Relaxed structures from a DFT study of these cases:
- SiH2I2 adsorbed on a full inhibitor layer of (dimethylamino)trimethylsilane (bound by SiMe3(NMe2) + H* → SiC3H9* + C2H7N; 0.7 per nm²) on methylated amorphous SiO2 (a model of SiOCH), with 2.8 Si-CH3 and 1.4 OH per nm²
- the reaction O-H* + SiH2I2 → O-SiH2I* + HI at a full inhibitor layer of (dimethylamino)trimethylsilane (bound by SiMe3(NMe2) + H* → SiC3H9* + C2H7N; 0.7 per nm²) on methylated amorphous SiO2 (a model of SiOCH), with 2.8 Si-CH3 and 1.4 OH per nm²
- the reaction O-[C3H9Si]* + SiH2I2 → O-SiH2I* + [C3H9Si]I at a full inhibitor layer of (dimethylamino)trimethylsilane (bound by SiMe3(NMe2) + H* → SiC3H9* + C2H7N; 0.7 per nm²) on methylated amorphous SiO2 (a model of SiOCH), with 2.8 Si-CH3 and 1.4 OH per nm²

They can include metastable forms and reference structures, such as a clean host or a free molecule. Learned potentials proposed many of the starting structures, and made any amorphous part.

A slab (C4H21IO56Si30), relaxed in r2SCAN+rVV10 with the first 34 atoms held:
112
Lattice="12.0481 0 0 -0.1842 12.0409 0 0 0 27.5" pbc="T T F"
H 6.495 8.504 6
H 1.397 2.37 6.221
H 5.891 4.253 6.189
H 11.44 11.547 6.235
O 0.269 11.591 6.618
O 0.771 2.226 6.933
O 8.161 3.645 7.092
H 10.633 4.226 7.212
Si 6.606 3.958 7.436
Si 6.571 8.685 7.449
Si 0.771 0.764 7.654
O 7.192 10.182 7.743
H 2.94 4.14 7.884
Si 9.444 3.98 8.027
O 5.941 2.668 8.148
O 7.549 7.546 8.092
O 5.076 8.57 8.086
O 2.237 0.405 8.21
O 6.488 5.182 8.481
O 9.145 0.083 8.704
O 11.695 0.874 8.784
O 9.067 5.368 8.81
O 3.884 10.753 8.875
O 9.703 2.679 8.951
Si 7.654 6.183 8.968
Si 7.948 10.878 9
Si 3.326 0.06 9.347
Si 10.2 1.178 9.301
Si 4.285 9.267 9.312
O 8.806 9.659 9.647
O 2.968 8.441 9.835
O 6.863 11.426 10.101
O 5.329 9.28 10.562
O 2.308 11.819 10.685
Si 3.016 4.298 9.331
O 3.008 5.892 9.471
O 4.472 1.164 9.662
Si 5.367 2.515 9.669
O 4.385 3.746 9.99
O 1.805 3.595 10.153
O 7.309 6.463 10.517
Si 2.849 7.024 10.582
O 6.537 2.625 10.809
O 10.328 1.089 10.904
Si 9.203 9.481 11.212
O 1.408 6.795 11.294
O 11.73 3.262 11.547
O 10.682 10.032 11.474
O 4.137 7.031 11.581
Si 1.303 3.317 11.67
O 9.022 7.968 11.719
Si 7.093 11.467 11.715
Si 10.469 2.336 11.926
O 9.041 3.155 11.872
Si 4.971 8.4 11.918
Si 7.578 2.411 12.037
Si 7.677 7.091 11.953
Si 2.011 0.295 12.133
O 7.937 0.846 12.063
O 8.179 10.353 12.097
O 1.968 1.929 12.218
O 0.32 11.833 12.345
O 6.412 7.966 12.516
O 1.69 4.576 12.645
O 5.865 11.267 12.744
Si 1.159 6.124 12.758
Si 11.436 10.602 12.78
O 3.978 9.244 12.87
O 8.005 5.964 13.036
O 0.271 9.352 13.289
O 2.749 11.615 13.252
O 10.763 1.814 13.417
O 11.7 6.127 13.362
O 7.071 2.758 13.538
H 9.211 3.895 13.738
O 1.933 7.174 13.745
O 10.405 11.237 13.882
Si 3.357 10.279 13.956
Si 1.133 8.479 14.352
Si 5.964 11.247 14.412
Si 10.304 0.695 14.487
O 9.164 4.276 14.625
Si 8.501 5.772 14.579
H 7.068 9.118 14.682
H 8.278 10.392 14.746
O 8.771 1.011 14.838
O 6.222 0.729 14.929
Si 7.371 1.869 14.913
Si 11.303 6.479 14.944
O 2.259 9.508 14.879
O 9.712 6.806 14.959
C 7.269 10.126 15.049
O 4.531 10.713 14.951
H 6.23 5.466 15.437
O 0.06 7.855 15.387
H 1.658 0.672 15.529
C 7.1 6.056 15.729
H 6.817 7.111 15.693
O 11.181 0.857 15.832
H 11.416 4.167 15.775
H 0.881 5.05 16.06
C 11.839 5.128 16.067
H 7.218 10.11 16.141
Si 0.563 0.459 16.5
C 7.233 2.773 16.499
H 6.323 3.372 16.539
H 8.091 3.405 16.706
H 7.355 5.818 16.763
H 0.34 11.106 16.986
H 11.537 5.337 17.096
H 7.159 2.015 17.284
I 0.966 1.917 18.41
